Relaxed structures: P-3m1 MgCl2(0001) on P61 In2Se3(10-10)

12 cells of MgCl2(0001) on 1 of In2Se3(10-10), with [11-20] along [1-210]; the film is strained by +2.8% and −0.4% in the plane and −0.6% along its normal. The learned potential PET-MAD placed the film on the substrate, for up to three pairs of terminations. DFT then relaxed up to 6 Å on each side of the interface, with the rest of the substrate held and the rest of the film rigid, and the same atoms of each slab alone.

The interface (96 Cl, 48 In, 48 Mg and 72 Se atoms), relaxed in r2SCAN+rVV10:
264
Lattice="7.2031 0 0 0 19.3163 0 0 0 60.48" pbc="T T F"
Se 5.067 2.857 6.743
Se 2.423 6.289 7.018
Se 4.628 10.372 7.004
Se 2.018 13.69 7.144
Se 2.478 18.684 7.151
Se 5.296 15.627 7.303
In 4.662 0.604 7.744
In 2.98 3.968 7.672
In 4.364 12.811 7.723
In 2.749 16.016 7.839
Se 5.8 6.843 8.918
Se 1.232 9.594 9.101
Se 1.254 2.766 9.155
In 1.194 6.951 9.18
In 5.759 9.678 9.182
In 6.253 16.294 9.559
In 1.425 19.25 9.552
Se 6.122 12.696 9.675
Se 5.993 19.046 9.709
Se 1.54 16.506 10.123
Se 5.126 3.634 11.112
In 4.76 6.54 11.285
Se 2.163 12.815 11.289
In 2.555 3.28 11.398
Se 2.17 6.09 11.441
In 2.267 10.158 11.403
Se 2.922 0.422 11.627
Se 4.711 9.368 11.605
In 4.662 13.394 11.609
Se 4.597 16.055 11.551
Se 6.079 18.993 13.377
In 6.081 3.753 13.521
Se 6.271 6.388 13.499
Se 0.728 10.049 13.487
Se 1.41 15.774 13.543
In 1.287 0.534 13.617
In 1.052 12.889 13.693
Se 1.401 3.168 13.77
In 6.03 16.108 13.763
Se 5.689 13.268 13.941
Se 2.241 6.829 15.201
Se 4.87 9.607 15.384
Se 4.669 2.896 15.49
In 4.794 6.973 15.559
In 2.225 9.669 15.585
In 4.978 0.011 15.725
Se 2.534 12.555 15.82
In 2.409 16.631 15.75
Se 2.333 19.265 15.925
Se 4.962 16.488 16.109
Se 1.514 3.61 17.369
In 1.173 6.45 17.547
Se 5.802 12.826 17.54
In 6.151 3.23 17.617
In 5.916 10.192 17.693
Se 6.476 0.391 17.823
Se 5.793 6.116 17.767
In 1.122 13.412 17.789
Se 0.932 16.046 17.81
Se 1.124 9.335 17.932
Se 2.478 18.993 19.615
Se 2.67 6.388 19.737
Se 4.329 10.049 19.725
In 2.48 3.753 19.759
Se 5.012 15.774 19.781
In 4.889 0.534 19.855
In 4.654 12.889 19.931
Se 5.002 3.168 20.008
In 2.428 16.108 20.001
Se 2.088 13.268 20.179
Se 5.843 6.829 21.439
Se 1.269 9.607 21.622
Se 1.067 2.896 21.727
In 1.193 6.973 21.797
In 5.827 9.669 21.823
In 1.377 0.011 21.963
In 6.01 16.631 21.988
Se 6.136 12.555 22.058
Se 5.934 19.265 22.163
Se 1.36 16.488 22.347
Se 5.115 3.61 23.607
In 4.775 6.45 23.785
Se 2.201 12.826 23.778
In 2.55 3.23 23.855
In 2.314 10.192 23.931
Se 2.191 6.116 24.005
In 4.723 13.412 24.027
Se 4.534 16.046 24.048
Se 2.874 0.391 24.061
Se 4.726 9.335 24.17
In 6.206 3.803 25.893
Se 0.721 10.06 25.967
Se 6.093 19.036 25.974
Se 6.105 6.436 26.054
Se 1.448 15.756 26.095
In 1.346 0.497 26.15
In 1.068 12.874 26.163
In 6.059 16.143 26.244
Se 1.455 3.154 26.275
Se 5.698 13.278 26.43
Se 1.98 6.832 27.419
Se 4.613 3.233 27.819
In 4.335 5.982 27.988
Se 4.807 9.13 27.96
In 2.261 9.57 28.026
Se 2.437 12.451 28.383
In 2.4 16.624 28.351
In 5.102 19.127 28.415
Se 2.427 19.272 28.451
Se 5.012 16.412 28.64
In 0.755 6.435 29.709
In 6.124 10.314 29.699
In 6.38 3.288 29.833
In 0.703 13.632 29.859
Se 1.578 4.09 30.284
Se 5.443 5.899 30.33
Se 1.094 9.073 30.389
Se 6.204 0.811 30.465
Se 1.175 15.979 30.5
Se 5.715 12.618 30.554
Cl 0.88 7.153 33.633
Cl 2.691 10.4 33.627
Cl 6.279 10.371 33.634
Cl 0.883 13.614 33.643
Cl 0.897 0.741 33.685
Cl 4.474 0.732 33.708
Cl 2.716 3.939 33.701
Cl 6.289 3.938 33.66
Cl 4.476 7.174 33.656
Cl 4.46 13.634 33.677
Cl 2.699 16.845 33.694
Cl 6.281 16.839 33.667
Mg 6.289 1.793 35.031
Mg 0.898 5.007 35.006
Mg 4.49 5.014 35.033
Mg 2.685 8.245 34.998
Mg 6.279 8.237 35.004
Mg 0.883 11.468 34.989
Mg 4.477 11.476 35.002
Mg 2.68 14.706 35.03
Mg 6.276 14.706 35.007
Mg 0.886 17.915 35.019
Mg 4.487 17.914 35.046
Mg 2.692 1.8 35.058
Cl 0.883 9.322 36.34
Cl 6.287 12.534 36.344
Cl 0.881 2.891 36.39
Cl 4.505 2.887 36.405
Cl 2.681 6.119 36.368
Cl 6.297 6.106 36.358
Cl 4.482 9.331 36.355
Cl 2.671 12.532 36.363
Cl 0.875 15.751 36.375
Cl 4.488 15.757 36.395
Cl 2.678 18.973 36.414
Cl 6.296 18.973 36.4
Cl 0.888 0.774 39.456
Cl 4.489 0.774 39.456
Cl 2.688 3.994 39.456
Cl 6.29 3.994 39.456
Cl 0.888 7.213 39.456
Cl 4.489 7.213 39.456
Cl 2.688 10.433 39.456
Cl 6.29 10.433 39.456
Cl 0.888 13.652 39.456
Cl 4.489 13.652 39.456
Cl 2.688 16.871 39.456
Cl 6.29 16.871 39.456
Mg 2.688 1.849 40.806
Mg 6.29 1.849 40.806
Mg 0.887 5.069 40.806
Mg 4.489 5.069 40.806
Mg 2.688 8.288 40.806
Mg 6.29 8.288 40.806
Mg 0.887 11.508 40.806
Mg 4.489 11.508 40.806
Mg 2.688 14.727 40.806
Mg 6.29 14.727 40.806
Mg 0.887 17.946 40.806
Mg 4.489 17.946 40.806
Cl 0.887 2.924 42.156
Cl 4.489 2.924 42.156
Cl 2.688 6.144 42.156
Cl 6.29 6.144 42.156
Cl 0.887 9.363 42.156
Cl 4.489 9.363 42.156
Cl 2.688 12.582 42.156
Cl 6.29 12.582 42.156
Cl 0.887 15.802 42.156
Cl 4.489 15.802 42.156
Cl 2.688 19.021 42.156
Cl 6.29 19.021 42.156
Cl 0.888 0.774 45.264
Cl 4.489 0.774 45.264
Cl 2.688 3.994 45.264
Cl 6.29 3.994 45.264
Cl 0.888 7.213 45.264
Cl 4.489 7.213 45.264
Cl 2.688 10.433 45.264
Cl 6.29 10.433 45.264
Cl 0.888 13.652 45.264
Cl 4.489 13.652 45.264
Cl 2.688 16.871 45.264
Cl 6.29 16.871 45.264
Mg 2.688 1.849 46.614
Mg 6.29 1.849 46.614
Mg 0.887 5.069 46.614
Mg 4.489 5.069 46.614
Mg 2.688 8.288 46.614
Mg 6.29 8.288 46.614
Mg 0.887 11.508 46.614
Mg 4.489 11.508 46.614
Mg 2.688 14.727 46.614
Mg 6.29 14.727 46.614
Mg 0.887 17.946 46.614
Mg 4.489 17.946 46.614
Cl 0.887 2.924 47.965
Cl 4.489 2.924 47.965
Cl 2.688 6.144 47.965
Cl 6.29 6.144 47.965
Cl 0.887 9.363 47.965
Cl 4.489 9.363 47.965
Cl 2.688 12.582 47.965
Cl 6.29 12.582 47.965
Cl 0.887 15.802 47.965
Cl 4.489 15.802 47.965
Cl 2.688 19.021 47.965
Cl 6.29 19.021 47.965
Cl 0.882 0.803 51.051
Cl 4.483 0.803 51.051
Cl 2.683 4.023 51.051
Cl 6.284 4.023 51.051
Cl 0.882 7.242 51.051
Cl 4.483 7.242 51.051
Cl 2.683 10.461 51.051
Cl 6.284 10.461 51.051
Cl 0.882 13.681 51.051
Cl 4.483 13.681 51.051
Cl 2.683 16.9 51.051
Cl 6.284 16.9 51.051
Mg 2.681 1.878 52.399
Mg 6.283 1.878 52.399
Mg 0.88 5.097 52.399
Mg 4.482 5.097 52.399
Mg 2.681 8.317 52.399
Mg 6.283 8.317 52.399
Mg 0.88 11.536 52.399
Mg 4.482 11.536 52.399
Mg 2.681 14.756 52.399
Mg 6.283 14.756 52.399
Mg 0.88 17.975 52.399
Mg 4.482 17.975 52.399
Cl 0.883 2.954 53.761
Cl 4.485 2.954 53.761
Cl 2.684 6.174 53.761
Cl 6.286 6.174 53.761
Cl 0.883 9.393 53.761
Cl 4.485 9.393 53.761
Cl 2.684 12.613 53.761
Cl 6.286 12.613 53.761
Cl 0.883 15.832 53.761
Cl 4.485 15.832 53.761
Cl 2.684 19.051 53.761
Cl 6.286 19.051 53.761

The strained slab of P-3m1 MgCl2(0001) alone (96 Cl and 48 Mg atoms), relaxed in r2SCAN+rVV10:
144
Lattice="7.2031 0 0 0 19.3163 0 0 0 33.6" pbc="T T F"
Cl 0.884 0.721 6.755
Cl 4.485 0.72 6.756
Cl 2.684 3.941 6.757
Cl 6.285 3.941 6.758
Cl 0.883 7.161 6.755
Cl 4.484 7.16 6.755
Cl 2.683 10.38 6.757
Cl 6.285 10.379 6.756
Cl 0.883 13.598 6.755
Cl 4.484 13.598 6.757
Cl 2.686 16.817 6.755
Cl 6.287 16.818 6.756
Mg 2.684 1.797 8.115
Mg 6.286 1.797 8.115
Mg 0.883 5.019 8.116
Mg 4.484 5.019 8.116
Mg 2.683 8.237 8.116
Mg 6.284 8.237 8.115
Mg 0.881 11.456 8.115
Mg 4.484 11.455 8.115
Mg 2.682 14.675 8.115
Mg 6.285 14.675 8.114
Mg 0.884 17.894 8.114
Mg 4.485 17.894 8.114
Cl 0.885 2.873 9.463
Cl 4.487 2.873 9.463
Cl 2.685 6.092 9.466
Cl 6.287 6.091 9.465
Cl 0.883 9.311 9.464
Cl 4.485 9.311 9.466
Cl 2.685 12.53 9.464
Cl 6.285 12.53 9.464
Cl 4.484 15.748 9.464
Cl 0.883 15.75 9.464
Cl 2.686 18.968 9.463
Cl 6.287 18.968 9.464
Cl 0.892 0.765 12.541
Cl 4.494 0.765 12.541
Cl 2.693 3.984 12.541
Cl 6.295 3.984 12.541
Cl 0.892 7.204 12.541
Cl 4.494 7.204 12.541
Cl 2.693 10.423 12.541
Cl 6.295 10.423 12.541
Cl 0.892 13.642 12.541
Cl 4.494 13.642 12.541
Cl 2.693 16.862 12.541
Cl 6.295 16.862 12.541
Mg 2.693 1.84 13.89
Mg 6.295 1.84 13.89
Mg 0.892 5.059 13.89
Mg 4.494 5.059 13.89
Mg 2.693 8.279 13.89
Mg 6.295 8.279 13.89
Mg 0.892 11.498 13.89
Mg 4.494 11.498 13.89
Mg 2.693 14.717 13.89
Mg 6.295 14.717 13.89
Mg 0.892 17.937 13.89
Mg 4.494 17.937 13.89
Cl 0.892 2.915 15.241
Cl 4.494 2.915 15.241
Cl 2.693 6.134 15.241
Cl 6.295 6.134 15.241
Cl 0.892 9.354 15.241
Cl 4.494 9.354 15.241
Cl 2.693 12.573 15.241
Cl 6.295 12.573 15.241
Cl 0.892 15.792 15.241
Cl 4.494 15.792 15.241
Cl 2.693 19.012 15.241
Cl 6.295 19.012 15.241
Cl 0.892 0.765 18.349
Cl 4.494 0.765 18.349
Cl 2.693 3.984 18.349
Cl 6.295 3.984 18.349
Cl 0.892 7.204 18.349
Cl 4.494 7.204 18.349
Cl 2.693 10.423 18.349
Cl 6.295 10.423 18.349
Cl 0.892 13.642 18.349
Cl 4.494 13.642 18.349
Cl 2.693 16.862 18.349
Cl 6.295 16.862 18.349
Mg 2.693 1.84 19.699
Mg 6.295 1.84 19.699
Mg 0.892 5.059 19.699
Mg 4.494 5.059 19.699
Mg 2.693 8.279 19.699
Mg 6.295 8.279 19.699
Mg 0.892 11.498 19.699
Mg 4.494 11.498 19.699
Mg 2.693 14.717 19.699
Mg 6.295 14.717 19.699
Mg 0.892 17.937 19.699
Mg 4.494 17.937 19.699
Cl 0.892 2.915 21.049
Cl 4.494 2.915 21.049
Cl 2.693 6.134 21.049
Cl 6.295 6.134 21.049
Cl 0.892 9.354 21.049
Cl 4.494 9.354 21.049
Cl 2.693 12.573 21.049
Cl 6.295 12.573 21.049
Cl 0.892 15.792 21.049
Cl 4.494 15.792 21.049
Cl 2.693 19.012 21.049
Cl 6.295 19.012 21.049
Cl 0.887 0.794 24.135
Cl 4.488 0.794 24.135
Cl 2.687 4.013 24.135
Cl 6.289 4.013 24.135
Cl 0.887 7.232 24.135
Cl 4.488 7.232 24.135
Cl 2.687 10.452 24.135
Cl 6.289 10.452 24.135
Cl 0.887 13.671 24.135
Cl 4.488 13.671 24.135
Cl 2.687 16.891 24.135
Cl 6.289 16.891 24.135
Mg 2.686 1.869 25.484
Mg 6.288 1.869 25.484
Mg 0.885 5.088 25.484
Mg 4.487 5.088 25.484
Mg 2.686 8.307 25.484
Mg 6.288 8.307 25.484
Mg 0.885 11.527 25.484
Mg 4.487 11.527 25.484
Mg 2.686 14.746 25.484
Mg 6.288 14.746 25.484
Mg 0.885 17.965 25.484
Mg 4.487 17.965 25.484
Cl 0.888 2.945 26.845
Cl 4.49 2.945 26.845
Cl 2.689 6.164 26.845
Cl 6.29 6.164 26.845
Cl 0.888 9.384 26.845
Cl 4.49 9.384 26.845
Cl 2.689 12.603 26.845
Cl 6.29 12.603 26.845
Cl 0.888 15.822 26.845
Cl 4.49 15.822 26.845
Cl 2.689 19.042 26.845
Cl 6.29 19.042 26.845

The interface (96 Cl, 48 In, 48 Mg and 72 Se atoms), relaxed in r2SCAN+rVV10:
264
Lattice="7.2031 0 0 0 19.3163 0 0 0 61.44" pbc="T T F"
Se 1.992 7.139 6.541
Se 1.872 12.246 6.692
Se 4.863 9.611 6.864
In 4.394 7.189 7.415
In 2.194 9.88 7.413
Se 1.607 3.582 8.64
Se 5.685 5.518 8.7
Se 6.052 0.214 8.8
Se 1.3 16.096 8.796
In 0.967 6.34 8.875
Se 5.806 12.927 8.864
In 1.224 13.556 8.857
In 6.468 2.644 9.197
In 5.927 10.398 9.16
Se 0.909 9.1 9.523
Se 2.375 19.102 10.832
Se 2.63 6.308 10.948
Se 4.257 10.029 11.037
Se 4.916 15.878 11.04
In 4.848 0.385 11.077
In 2.626 3.654 11.056
In 4.637 13.115 11.22
In 2.253 16.042 11.156
Se 2.059 13.185 11.328
Se 5.124 3.087 11.405
Se 5.843 6.829 12.675
Se 1.269 9.607 12.858
Se 1.067 2.896 12.964
In 1.193 6.973 13.033
In 5.827 9.669 13.059
In 1.377 0.011 13.199
In 6.01 16.631 13.224
Se 6.136 12.555 13.294
Se 5.934 19.265 13.399
Se 1.36 16.488 13.583
Se 5.115 3.61 14.843
In 4.775 6.45 15.021
Se 2.201 12.826 15.014
In 2.55 3.23 15.091
Se 2.191 6.116 15.241
In 2.314 10.192 15.167
Se 2.874 0.391 15.297
In 4.723 13.412 15.263
Se 4.534 16.046 15.284
Se 4.726 9.335 15.406
Se 6.079 18.993 17.089
In 6.081 3.753 17.233
Se 6.271 6.388 17.212
Se 0.728 10.049 17.199
In 1.287 0.534 17.329
Se 1.41 15.774 17.255
In 1.052 12.889 17.405
Se 1.401 3.168 17.482
In 6.03 16.108 17.475
Se 5.689 13.268 17.653
Se 2.241 6.829 18.913
Se 4.87 9.607 19.096
Se 4.669 2.896 19.202
In 4.794 6.973 19.271
In 2.225 9.669 19.297
In 4.978 0.011 19.437
Se 2.534 12.555 19.532
In 2.409 16.631 19.462
Se 2.333 19.265 19.637
Se 4.962 16.488 19.821
Se 1.514 3.61 21.081
In 6.151 3.23 21.329
In 1.173 6.45 21.259
Se 5.802 12.826 21.252
In 5.916 10.192 21.405
Se 6.476 0.391 21.535
Se 5.793 6.116 21.479
In 1.122 13.412 21.501
Se 0.932 16.046 21.522
Se 1.124 9.335 21.644
Se 2.478 18.993 23.327
Se 2.67 6.388 23.45
Se 4.329 10.049 23.437
In 2.48 3.753 23.471
Se 5.012 15.774 23.493
In 4.889 0.534 23.567
In 4.654 12.889 23.643
Se 5.002 3.168 23.72
In 2.428 16.108 23.713
Se 2.088 13.268 23.891
Se 5.843 6.829 25.151
Se 1.269 9.607 25.334
Se 1.067 2.896 25.44
In 1.193 6.973 25.509
In 5.827 9.669 25.535
In 1.377 0.011 25.675
In 6.01 16.631 25.7
Se 6.136 12.555 25.77
Se 5.934 19.265 25.875
Se 1.36 16.488 26.059
Se 5.147 3.555 27.34
Se 2.049 12.709 27.335
In 2.567 3.467 27.509
In 4.943 6.421 27.586
Se 2.985 0.369 27.67
Se 2.274 6.235 27.709
In 2.345 10.019 27.676
In 4.554 13.267 27.673
Se 4.534 15.926 27.748
Se 4.834 9.441 27.908
Se 6.352 18.662 29.133
In 1.287 0.7 29.531
In 0.725 12.28 29.576
In 5.97 3.868 29.804
In 6.202 15.9 29.785
Se 1.39 3.241 29.858
Se 5.851 6.401 29.968
Se 1.219 9.868 29.995
Se 5.552 13.164 30.098
Se 1.485 15.079 30.061
In 4.981 0.115 31.187
In 2.718 16.755 31.395
Se 2.334 19.211 31.822
Se 5.286 2.497 31.889
Se 5.172 16.737 32.065
Cl 2.928 10.568 34.743
Cl 6.531 10.567 34.743
Cl 2.923 4.076 34.843
Cl 1.126 7.313 34.761
Cl 4.726 7.314 34.756
Cl 1.132 13.813 34.819
Cl 4.735 13.816 34.834
Cl 6.536 4.091 34.867
Cl 4.717 0.83 34.962
Cl 1.103 0.873 34.978
Cl 2.917 17.005 34.957
Cl 6.582 17.027 35.026
Mg 2.927 8.401 36.092
Mg 6.527 8.397 36.095
Mg 1.129 11.605 36.117
Mg 4.73 11.611 36.115
Mg 1.128 5.199 36.172
Mg 4.725 5.2 36.156
Mg 2.932 14.817 36.248
Mg 2.914 1.993 36.262
Mg 6.521 1.993 36.278
Mg 6.542 14.826 36.253
Mg 1.133 18.083 36.395
Mg 4.741 18.066 36.365
Cl 2.929 6.29 37.505
Cl 6.524 6.294 37.51
Cl 1.126 9.475 37.461
Cl 4.728 9.478 37.459
Cl 2.929 12.656 37.511
Cl 6.535 12.66 37.511
Cl 1.126 3.085 37.607
Cl 4.717 3.076 37.59
Cl 1.148 15.866 37.643
Cl 4.729 15.88 37.624
Cl 2.935 19.152 37.682
Cl 6.523 19.17 37.702
Cl 1.122 0.936 40.665
Cl 4.723 0.936 40.665
Cl 2.923 4.156 40.665
Cl 6.524 4.156 40.665
Cl 1.122 7.375 40.665
Cl 4.723 7.375 40.665
Cl 2.923 10.595 40.665
Cl 6.524 10.595 40.665
Cl 1.122 13.814 40.665
Cl 4.723 13.814 40.665
Cl 2.923 17.033 40.665
Cl 6.524 17.033 40.665
Mg 2.923 2.011 42.015
Mg 6.524 2.011 42.015
Mg 1.122 5.231 42.015
Mg 4.723 5.231 42.015
Mg 2.923 8.45 42.015
Mg 6.524 8.45 42.015
Mg 1.122 11.669 42.015
Mg 4.723 11.669 42.015
Mg 2.923 14.889 42.015
Mg 6.524 14.889 42.015
Mg 1.122 18.108 42.015
Mg 4.723 18.108 42.015
Cl 1.122 3.086 43.365
Cl 4.723 3.086 43.365
Cl 2.922 6.306 43.365
Cl 6.524 6.306 43.365
Cl 1.122 9.525 43.365
Cl 4.723 9.525 43.365
Cl 2.922 12.745 43.365
Cl 6.524 12.745 43.365
Cl 1.122 15.964 43.365
Cl 4.723 15.964 43.365
Cl 2.922 19.183 43.365
Cl 6.524 19.183 43.365
Cl 1.122 0.936 46.473
Cl 4.723 0.936 46.473
Cl 2.923 4.156 46.473
Cl 6.524 4.156 46.473
Cl 1.122 7.375 46.473
Cl 4.723 7.375 46.473
Cl 2.923 10.595 46.473
Cl 6.524 10.595 46.473
Cl 1.122 13.814 46.473
Cl 4.723 13.814 46.473
Cl 2.923 17.033 46.473
Cl 6.524 17.033 46.473
Mg 2.923 2.011 47.823
Mg 6.524 2.011 47.823
Mg 1.122 5.231 47.823
Mg 4.723 5.231 47.823
Mg 2.923 8.45 47.823
Mg 6.524 8.45 47.823
Mg 1.122 11.669 47.823
Mg 4.723 11.669 47.823
Mg 2.923 14.889 47.823
Mg 6.524 14.889 47.823
Mg 1.122 18.108 47.823
Mg 4.723 18.108 47.823
Cl 1.122 3.086 49.173
Cl 4.723 3.086 49.173
Cl 2.922 6.306 49.173
Cl 6.524 6.306 49.173
Cl 1.122 9.525 49.173
Cl 4.723 9.525 49.173
Cl 2.922 12.745 49.173
Cl 6.524 12.745 49.173
Cl 1.122 15.964 49.173
Cl 4.723 15.964 49.173
Cl 2.922 19.183 49.173
Cl 6.524 19.183 49.173
Cl 1.116 0.965 52.259
Cl 4.718 0.965 52.259
Cl 2.917 4.185 52.259
Cl 6.518 4.185 52.259
Cl 1.116 7.404 52.259
Cl 4.718 7.404 52.259
Cl 2.917 10.623 52.259
Cl 6.518 10.623 52.259
Cl 1.116 13.843 52.259
Cl 4.718 13.843 52.259
Cl 2.917 17.062 52.259
Cl 6.518 17.062 52.259
Mg 2.915 2.04 53.608
Mg 6.517 2.04 53.608
Mg 1.115 5.259 53.608
Mg 4.716 5.259 53.608
Mg 2.915 8.479 53.608
Mg 6.517 8.479 53.608
Mg 1.115 11.698 53.608
Mg 4.716 11.698 53.608
Mg 2.915 14.918 53.608
Mg 6.517 14.918 53.608
Mg 1.115 18.137 53.608
Mg 4.716 18.137 53.608
Cl 1.118 3.116 54.969
Cl 4.719 3.116 54.969
Cl 2.918 6.336 54.969
Cl 6.52 6.336 54.969
Cl 1.118 9.555 54.969
Cl 4.719 9.555 54.969
Cl 2.918 12.775 54.969
Cl 6.52 12.775 54.969
Cl 1.118 15.994 54.969
Cl 4.719 15.994 54.969
Cl 2.918 19.213 54.969
Cl 6.52 19.213 54.969
